Relaxed point defects in SiC (P63mc)

Each is one defect in a periodic cell, named by the atoms that it adds and removes. Nearby atoms may have rearranged, and its site needn't be the most stable one. Unless it was free, the lattice is the bulk crystal's, which may come from another functional.

Bi in place of one Si atom (BiC54Si53, charge -1), loosely relaxed in r2SCAN:
108
Lattice="9.2355 0 0 4.6177 7.9982 0 0 0 15.1058" pbc="T T T"
Si 4.613 2.654 0.001
Si 7.657 2.671 0.039
Si 9.232 5.323 0.018
Si 7.691 7.989 0.024
Si 10.775 7.991 0.021
Si 1.573 2.679 0.053
Si 4.607 7.897 0.061
C 3.089 1.765 0.65
C 6.145 1.771 0.647
C 9.237 1.757 0.597
C 4.613 4.439 0.617
C 7.695 4.45 0.648
C 9.235 7.108 0.631
C 10.769 4.453 0.653
C 6.18 7.087 0.668
C 12.285 7.091 0.67
Si 3.083 1.778 2.519
Si 6.155 1.778 2.518
Si 9.242 1.784 2.503
Si 4.617 4.448 2.504
Si 7.706 4.457 2.523
Si 10.771 4.455 2.522
Si 6.177 7.111 2.532
Si 9.237 7.114 2.517
Si 12.3 7.109 2.53
C 1.542 0.899 3.136
C 4.625 0.9 3.144
C 7.704 0.9 3.136
C 3.085 3.566 3.138
C 6.161 3.568 3.135
C 9.239 3.561 3.139
C 4.623 6.229 3.138
C 7.706 6.229 3.151
C 10.777 6.228 3.154
Si 1.548 0.901 5.011
Si 4.627 0.901 5.015
Si 7.703 0.903 5.014
Si 3.089 3.571 5.017
Si 6.165 3.57 5.016
Si 9.242 3.571 5.014
Si 4.628 6.231 5.017
Si 7.706 6.235 5.016
Si 10.779 6.234 5.02
C 0.011 0.013 5.631
C 3.097 0.014 5.633
C 6.162 0.013 5.632
C 1.554 2.683 5.631
C 4.63 2.682 5.647
C 7.706 2.683 5.634
C 3.091 5.349 5.65
C 6.17 5.347 5.649
C 9.246 5.357 5.635
Si 3.093 0.012 7.512
Si 6.151 0.009 7.511
Si 9.239 0.011 7.512
Si 4.623 2.681 7.537
Si 7.705 2.685 7.517
Si 10.778 2.688 7.514
Si 6.163 5.347 7.54
Si 12.317 5.349 7.541
Si 9.242 5.37 7.512
C 1.56 0.888 8.106
C 7.676 0.886 8.105
C 9.238 3.611 8.1
C 4.62 0.902 8.171
C 3.078 3.567 8.169
C 6.162 3.565 8.167
C 4.62 6.236 8.169
C 7.698 6.241 8.168
C 10.776 6.241 8.173
Si 1.549 0.895 9.975
Si 7.673 0.897 9.971
Si 9.229 3.603 9.967
Si 4.612 0.896 10.064
Si 3.073 3.565 10.059
Si 6.157 3.565 10.056
Si 4.615 6.228 10.061
Si 7.688 6.238 10.061
Si 10.776 6.236 10.065
C 9.216 1.823 10.286
C 3.059 1.781 10.69
C 6.158 1.78 10.687
C 4.612 4.443 10.691
C 10.764 4.447 10.681
C 7.693 4.451 10.675
C 6.139 7.13 10.69
C 9.228 7.115 10.695
C 12.318 7.128 10.695
Bi 9.251 1.668 12.531
Si 3.107 1.767 12.597
Si 6.117 1.765 12.592
Si 4.611 4.423 12.587
Si 7.684 4.447 12.579
Si 10.779 4.449 12.587
Si 6.168 7.035 12.599
Si 12.291 7.028 12.608
Si 9.226 7.099 12.595
C 4.612 2.637 13.207
C 3.052 5.285 13.2
C 6.168 5.281 13.194
C 9.226 5.312 13.215
C 7.676 7.979 13.222
C 10.771 7.976 13.22
C 1.737 2.778 13.326
C 7.498 2.764 13.305
C 4.608 7.575 13.395
Si 6.15 5.32 15.099
Si 12.306 5.325 15.104

Bi in place of one Si atom (BiC54Si53, charge -3), loosely relaxed in r2SCAN:
108
Lattice="9.2355 0 0 4.6177 7.9982 0 0 0 15.1058" pbc="T T T"
Si 4.613 2.643 0.005
Si 3.072 5.313 0.004
Si 9.233 5.314 0.025
Si 7.692 7.98 0.026
Si 10.775 7.981 0.021
Si 1.575 2.667 0.067
Si 7.635 2.668 0.055
Si 4.606 7.919 0.051
C 9.227 1.763 0.609
C 4.614 4.427 0.629
C 9.236 7.098 0.636
C 3.089 1.754 0.66
C 6.139 1.753 0.664
C 7.691 4.447 0.663
C 10.771 4.444 0.659
C 6.167 7.084 0.664
C 12.297 7.085 0.664
Si 3.084 1.775 2.529
Si 6.149 1.774 2.531
Si 9.247 1.789 2.519
Si 4.616 4.445 2.515
Si 7.709 4.462 2.537
Si 10.772 4.453 2.529
Si 6.178 7.116 2.538
Si 9.236 7.114 2.522
Si 12.304 7.109 2.533
C 1.543 0.9 3.146
C 7.704 0.901 3.142
C 6.162 3.568 3.145
C 9.24 3.564 3.148
C 4.625 6.231 3.144
C 4.622 0.9 3.159
C 3.085 3.567 3.151
C 7.706 6.233 3.159
C 10.778 6.232 3.16
Si 1.545 0.907 5.025
Si 4.628 0.909 5.031
Si 7.707 0.911 5.026
Si 3.093 3.579 5.033
Si 6.165 3.58 5.03
Si 9.24 3.572 5.026
Si 4.629 6.241 5.029
Si 7.704 6.24 5.029
Si 10.784 6.244 5.032
C 3.097 0.023 5.642
C 6.164 0.024 5.645
C 9.245 0.022 5.647
C 1.555 2.693 5.643
C 7.702 2.691 5.647
C 9.249 5.36 5.644
C 4.632 2.692 5.662
C 6.168 5.358 5.662
C 12.328 5.36 5.662
Si 0.009 0.009 7.538
Si 3.103 0.005 7.527
Si 6.147 0 7.536
Si 1.553 2.68 7.533
Si 7.701 2.681 7.539
Si 9.247 5.359 7.529
Si 4.62 2.672 7.566
Si 6.166 5.344 7.561
Si 12.317 5.339 7.566
C 1.569 0.882 8.12
C 7.681 0.884 8.116
C 9.241 3.589 8.125
C 4.623 0.889 8.175
C 3.08 3.556 8.177
C 6.163 3.56 8.177
C 4.623 6.228 8.177
C 7.706 6.229 8.175
C 10.777 6.227 8.174
Si 1.568 0.853 9.99
Si 7.659 0.855 9.986
Si 9.232 3.569 9.995
Si 4.63 0.878 10.06
Si 3.088 3.545 10.062
Si 6.152 3.539 10.068
Si 4.614 6.201 10.068
Si 7.691 6.205 10.067
Si 10.788 6.213 10.061
C 9.234 1.753 10.322
C 3.07 1.753 10.693
C 6.164 1.759 10.701
C 4.615 4.422 10.7
C 7.7 4.413 10.685
C 10.767 4.414 10.69
C 6.153 7.092 10.687
C 9.234 7.086 10.697
C 12.318 7.097 10.699
Bi 9.216 1.737 12.532
Si 3.101 1.742 12.587
Si 6.101 1.753 12.591
Si 4.609 4.41 12.584
Si 7.668 4.449 12.577
Si 10.778 4.437 12.585
Si 6.174 7.038 12.58
Si 12.288 7.031 12.59
Si 9.222 7.071 12.588
C 4.595 2.622 13.213
C 3.057 5.287 13.21
C 6.148 5.295 13.207
C 9.224 5.29 13.227
C 7.682 7.962 13.226
C 10.763 7.962 13.222
C 1.743 2.75 13.332
C 7.441 2.775 13.336
C 4.613 7.672 13.339
Si 6.146 5.309 15.104

Bi in place of one Si atom (BiC54Si53, charge -2, atomic moments summing to 0.3 μB), loosely relaxed in r2SCAN:
108
Lattice="9.2355 0 0 4.6177 7.9982 0 0 0 15.1058" pbc="T T T"
Si 7.638 2.678 0.046
Si 9.231 5.323 0.018
Si 4.606 7.923 0.049
Si 7.69 7.991 0.02
Si 10.775 7.992 0.014
Si 1.571 2.676 0.056
C 3.087 1.765 0.648
C 9.227 1.769 0.601
C 4.613 4.436 0.619
C 10.77 4.452 0.648
C 9.234 7.107 0.624
C 6.14 1.764 0.653
C 7.691 4.456 0.654
C 6.17 7.091 0.658
C 12.293 7.094 0.657
Si 3.082 1.779 2.518
Si 6.149 1.779 2.52
Si 9.245 1.791 2.511
Si 4.615 4.449 2.506
Si 7.708 4.465 2.528
Si 10.77 4.457 2.519
Si 6.177 7.118 2.529
Si 9.235 7.117 2.512
Si 12.303 7.112 2.524
C 1.542 0.902 3.138
C 4.622 0.902 3.147
C 7.703 0.903 3.133
C 3.084 3.569 3.139
C 6.161 3.571 3.135
C 9.239 3.566 3.139
C 4.624 6.233 3.136
C 10.777 6.234 3.149
C 7.705 6.235 3.15
Si 1.546 0.907 5.014
Si 4.627 0.908 5.017
Si 7.706 0.909 5.014
Si 3.091 3.577 5.02
Si 6.164 3.578 5.018
Si 9.24 3.573 5.015
Si 4.628 6.239 5.018
Si 7.704 6.239 5.017
Si 10.782 6.242 5.019
C 3.097 0.02 5.631
C 6.163 0.021 5.633
C 9.245 0.019 5.636
C 1.554 2.691 5.634
C 7.702 2.689 5.636
C 9.248 5.36 5.634
C 4.63 2.689 5.651
C 6.168 5.356 5.652
C 12.326 5.357 5.652
Si 0.008 0.011 7.521
Si 3.099 0.008 7.512
Si 6.149 0.006 7.518
Si 1.549 2.683 7.519
Si 4.622 2.677 7.548
Si 7.701 2.683 7.523
Si 6.165 5.347 7.546
Si 12.317 5.345 7.549
Si 9.244 5.362 7.514
C 1.567 0.885 8.108
C 7.68 0.887 8.107
C 9.239 3.596 8.11
C 4.622 0.895 8.167
C 3.079 3.562 8.17
C 6.163 3.564 8.171
C 4.622 6.233 8.17
C 7.704 6.234 8.167
C 10.776 6.234 8.167
Si 1.565 0.871 9.975
Si 7.667 0.872 9.975
Si 9.233 3.584 9.976
Si 4.624 0.888 10.054
Si 3.082 3.555 10.057
Si 6.154 3.551 10.061
Si 4.614 6.216 10.061
Si 7.693 6.22 10.058
Si 10.782 6.224 10.055
C 9.235 1.777 10.308
C 3.067 1.767 10.685
C 6.163 1.769 10.691
C 4.615 4.435 10.69
C 7.701 4.431 10.678
C 10.764 4.43 10.683
C 6.151 7.111 10.681
C 9.233 7.102 10.69
C 12.316 7.112 10.692
Bi 9.209 1.731 12.538
Si 3.1 1.758 12.585
Si 6.102 1.768 12.589
Si 4.61 4.423 12.581
Si 7.668 4.459 12.576
Si 10.78 4.451 12.583
Si 6.17 7.049 12.581
Si 12.288 7.04 12.591
Si 9.224 7.089 12.585
C 4.595 2.637 13.204
C 6.152 5.306 13.196
C 9.223 5.305 13.215
C 12.292 5.297 13.203
C 7.681 7.976 13.217
C 10.765 7.977 13.213
C 1.737 2.765 13.321
C 7.444 2.79 13.328
C 4.612 7.66 13.345
Si 4.613 2.653 15.104
Si 6.147 5.319 15.097
Si 12.307 5.324 15.104

Bi in place of one Si atom (BiC54Si53, atomic moments summing to 0.4 μB), loosely relaxed in r2SCAN:
108
Lattice="9.2355 0 0 4.6177 7.9982 0 0 0 15.1058" pbc="T T T"
Si 4.613 2.657 0.009
Si 6.152 5.323 0.007
Si 9.231 5.326 0.02
Si 12.307 5.325 0.01
Si 7.691 7.992 0.022
Si 10.774 7.994 0.02
Si 1.568 2.679 0.061
Si 7.653 2.681 0.057
Si 4.612 7.933 0.065
C 9.232 1.769 0.607
C 4.614 4.439 0.626
C 9.235 7.108 0.631
C 3.086 1.768 0.652
C 6.143 1.77 0.653
C 7.694 4.454 0.657
C 10.77 4.453 0.654
C 6.171 7.094 0.662
C 12.296 7.096 0.66
Si 3.084 1.776 2.528
Si 6.152 1.777 2.53
Si 9.24 1.781 2.52
Si 4.618 4.446 2.517
Si 7.702 4.456 2.534
Si 10.773 4.453 2.53
Si 6.171 7.109 2.537
Si 9.237 7.113 2.522
Si 12.307 7.108 2.534
C 1.543 0.895 3.143
C 7.701 0.895 3.142
C 3.084 3.562 3.144
C 6.16 3.563 3.144
C 9.239 3.559 3.144
C 4.623 6.225 3.145
C 4.622 0.894 3.15
C 7.704 6.228 3.155
C 10.776 6.227 3.153
Si 1.546 0.897 5.024
Si 4.625 0.897 5.024
Si 7.704 0.897 5.024
Si 3.089 3.566 5.026
Si 6.162 3.566 5.027
Si 9.241 3.563 5.024
Si 4.625 6.227 5.028
Si 7.704 6.23 5.027
Si 10.781 6.231 5.026
C 0.01 0.008 5.644
C 3.094 0.009 5.641
C 6.162 0.009 5.641
C 1.552 2.679 5.642
C 7.703 2.678 5.643
C 9.247 5.349 5.641
C 4.628 2.677 5.656
C 3.088 5.344 5.657
C 6.168 5.344 5.658
Si 0.006 0.003 7.525
Si 3.094 0.003 7.52
Si 6.153 0.003 7.519
Si 1.547 2.678 7.524
Si 4.624 2.675 7.546
Si 7.699 2.678 7.525
Si 3.084 5.341 7.547
Si 6.163 5.341 7.547
Si 9.242 5.354 7.519
C 1.561 0.884 8.122
C 7.682 0.884 8.123
C 9.238 3.588 8.12
C 4.621 0.893 8.174
C 3.08 3.56 8.179
C 6.162 3.561 8.179
C 4.621 6.228 8.18
C 7.702 6.23 8.172
C 10.776 6.231 8.175
Si 1.569 0.874 9.984
Si 7.665 0.876 9.984
Si 9.234 3.6 9.981
Si 4.617 0.888 10.061
Si 3.077 3.557 10.065
Si 6.157 3.558 10.065
Si 4.618 6.223 10.066
Si 7.698 6.227 10.059
Si 10.773 6.226 10.061
C 9.231 1.79 10.351
C 3.068 1.773 10.693
C 6.16 1.774 10.693
C 4.614 4.442 10.696
C 7.699 4.442 10.69
C 10.766 4.44 10.691
C 6.153 7.117 10.693
C 9.232 7.109 10.698
C 12.314 7.116 10.695
Bi 9.222 1.731 12.555
Si 3.113 1.768 12.592
Si 6.103 1.772 12.591
Si 4.611 4.432 12.59
Si 7.671 4.472 12.586
Si 10.786 4.468 12.59
Si 12.286 7.046 12.594
Si 6.176 7.053 12.591
Si 9.231 7.102 12.593
C 4.604 2.65 13.213
C 3.064 5.307 13.213
C 6.152 5.31 13.21
C 9.226 5.317 13.218
C 7.683 7.986 13.219
C 10.773 7.988 13.218
C 1.724 2.77 13.313
C 7.479 2.784 13.312
C 4.615 7.688 13.337

Bi in place of one Si atom (BiC114Si113, charge +1), relaxed in r2SCAN:
228
Lattice="10.7747 7.9982 0 -1.5392 13.3303 0 3.0785 0 15.1058" pbc="T T T"
C 4.609 4.435 0.629
C 1.551 4.485 0.634
C -0.003 7.121 0.629
C 3.079 7.111 0.631
C 6.116 7.099 0.633
C 1.567 9.745 0.634
C 4.628 9.773 0.629
C 7.703 9.772 0.624
C 3.122 12.43 0.633
C 6.171 12.441 0.628
C 9.224 12.484 0.633
C 1.532 15.102 0.623
C 4.61 15.097 0.628
C 7.69 15.12 0.628
C 6.125 17.743 0.633
C 9.233 17.782 0.624
C -0.001 2.025 0.718
C 9.024 6.988 0.716
C 0.213 12.318 0.718
Si 4.613 4.44 2.518
Si 1.542 4.461 2.526
Si -0.001 7.116 2.518
Si 3.078 7.111 2.52
Si 6.141 7.105 2.525
Si 1.551 9.765 2.525
Si 4.624 9.773 2.518
Si 7.695 9.778 2.517
Si 3.097 12.435 2.524
Si 6.166 12.443 2.517
Si 9.233 12.46 2.525
Si 1.542 15.108 2.517
Si 4.616 15.102 2.517
Si 7.693 15.114 2.517
Si 6.143 17.762 2.525
Si 9.234 17.772 2.517
Si 9.196 7.088 2.581
Si 10.774 9.821 2.582
Si 0.039 12.419 2.581
C 1.538 0.888 3.142
C 3.073 3.553 3.141
C 1.537 6.232 3.148
C 4.61 6.215 3.147
C 0.001 8.893 3.143
C 3.088 8.884 3.147
C 6.162 8.883 3.143
C 9.236 8.887 3.143
C 4.632 11.549 3.144
C 7.704 11.553 3.143
C 3.077 14.214 3.141
C 6.158 14.219 3.141
C 9.233 14.232 3.147
C 4.609 16.877 3.145
C 7.693 16.89 3.142
C 9.235 19.552 3.142
C 7.668 6.204 3.173
C 1.569 11.537 3.172
C 10.774 11.586 3.173
Si 1.542 0.891 5.038
Si 3.078 3.558 5.031
Si 1.538 6.228 5.036
Si 4.615 6.22 5.035
Si 0.001 8.888 5.033
Si 3.085 8.885 5.035
Si 6.159 8.885 5.033
Si 9.234 8.889 5.04
Si 1.555 11.545 5.05
Si 4.627 11.551 5.032
Si 7.7 11.556 5.032
Si 3.082 14.218 5.03
Si 6.16 14.22 5.03
Si 9.235 14.226 5.036
Si 4.615 16.882 5.033
Si 7.695 16.885 5.032
Si 9.235 19.548 5.039
Si 7.681 6.213 5.051
Si 10.775 11.572 5.052
C 1.539 2.67 5.653
C 4.615 2.665 5.651
C 3.076 5.335 5.654
C 6.147 5.326 5.667
C 1.542 8.004 5.658
C 4.622 7.997 5.658
C 7.697 7.996 5.658
C 10.775 7.998 5.651
C 0.003 10.665 5.654
C 3.092 10.66 5.662
C 6.166 10.662 5.653
C 9.238 10.667 5.658
C 1.543 13.329 5.652
C 4.622 13.33 5.65
C 7.699 13.333 5.656
C 10.775 13.344 5.668
C 6.156 15.997 5.655
C 9.236 16.002 5.657
C 7.692 18.662 5.655
Si 1.54 2.671 7.544
Si 4.618 2.669 7.542
Si 3.078 5.339 7.545
Si 10.772 7.997 7.543
Si 3.087 10.66 7.548
Si 6.166 10.661 7.544
Si 1.542 13.33 7.543
Si 4.623 13.329 7.541
Si 7.698 13.331 7.549
Si 6.157 15.996 7.548
Si 7.69 18.659 7.546
Si 10.774 18.66 7.545
Si 6.153 5.33 7.555
Si 1.54 8.001 7.551
Si 4.62 7.998 7.551
Si 7.696 7.998 7.552
Si 9.237 10.666 7.551
Si 10.775 13.337 7.556
Si 9.235 15.998 7.55
C 3.079 3.563 8.166
C 6.156 3.552 8.182
C 1.54 6.225 8.183
C 4.617 6.223 8.183
C 7.694 6.22 8.181
C 3.08 8.887 8.182
C 6.159 8.887 8.181
C 9.237 8.887 8.179
C 12.313 8.888 8.165
C 4.628 11.55 8.167
C 1.542 11.55 8.166
C 7.7 11.554 8.18
C 10.776 11.555 8.179
C 3.082 14.22 8.166
C 6.158 14.219 8.179
C 9.234 14.222 8.183
C 7.694 16.884 8.18
C 10.775 16.887 8.18
C 9.229 19.548 8.165
Si 3.079 3.572 10.044
Si 12.309 8.89 10.044
Si 1.54 11.546 10.045
Si 4.634 11.545 10.045
Si 3.085 14.222 10.044
Si 9.22 19.542 10.044
Si 6.157 3.555 10.066
Si 1.538 6.225 10.068
Si 4.617 6.224 10.068
Si 7.694 6.22 10.066
Si 3.08 8.887 10.067
Si 6.16 8.887 10.066
Si 9.235 8.887 10.065
Si 7.7 11.553 10.066
Si 10.776 11.555 10.065
Si 6.159 14.218 10.065
Si 9.236 14.22 10.068
Si 7.694 16.882 10.066
Si 10.773 16.885 10.065
C 3.079 1.795 10.647
C 3.095 12.433 10.648
C 10.759 20.431 10.646
C 4.617 4.445 10.693
C 7.695 4.442 10.694
C 3.078 7.111 10.695
C 6.157 7.11 10.693
C 9.234 7.109 10.691
C 1.539 9.778 10.693
C 4.62 9.775 10.693
C 7.698 9.776 10.694
C 10.777 9.775 10.691
C 6.16 12.441 10.693
C 9.238 12.442 10.694
C 12.315 12.444 10.692
C 4.616 15.106 10.692
C 7.695 15.107 10.694
C 10.774 15.11 10.695
C 9.233 17.773 10.692
Si 3.078 1.824 12.51
Si 3.119 12.418 12.511
Si 10.734 20.416 12.51
Si 7.693 4.44 12.58
Si 4.617 4.452 12.578
Si 3.078 7.113 12.58
Si 6.156 7.11 12.578
Si 9.227 7.104 12.578
Si 1.538 9.775 12.578
Si 4.626 9.772 12.578
Si 7.699 9.775 12.579
Si 10.774 9.776 12.577
Si 6.166 12.437 12.578
Si 9.238 12.441 12.579
Si 12.314 12.451 12.577
Si 4.618 15.107 12.578
Si 7.694 15.105 12.58
Si 10.773 15.11 12.58
Si 9.226 17.768 12.577
C 1.538 13.33 12.941
C 4.612 2.666 13.207
C 3.077 5.336 13.208
C 6.157 5.333 13.207
C 9.231 5.33 13.207
C 4.618 7.998 13.207
C 7.694 7.999 13.207
C 10.775 7.994 13.207
C 3.08 10.667 13.207
C 6.16 10.663 13.207
C 9.239 10.663 13.207
C 12.318 10.665 13.207
C 4.617 13.325 13.207
C 7.7 13.329 13.207
C 10.775 13.333 13.208
C 6.153 15.993 13.207
C 9.232 15.994 13.207
C 12.312 16 13.207
C 10.77 18.665 13.207
Bi 3.079 0.001 15.098
Si 4.65 2.735 15.1
Si 6.165 5.347 15.101
Si 9.217 5.322 15.1
Si 3.078 5.352 15.101
Si 4.625 7.984 15.101
Si 7.679 7.999 15.1
Si 10.699 7.992 15.1
Si 3.12 10.602 15.1
Si 6.173 10.655 15.1
Si 9.237 10.667 15.099
Si 12.281 10.734 15.1
Si 4.694 13.323 15.1
Si 7.717 13.325 15.101
Si 10.769 13.351 15.101
Si 6.157 15.992 15.099
Si 9.22 15.982 15.101
Si 12.31 15.997 15.099
Si 10.729 18.601 15.1
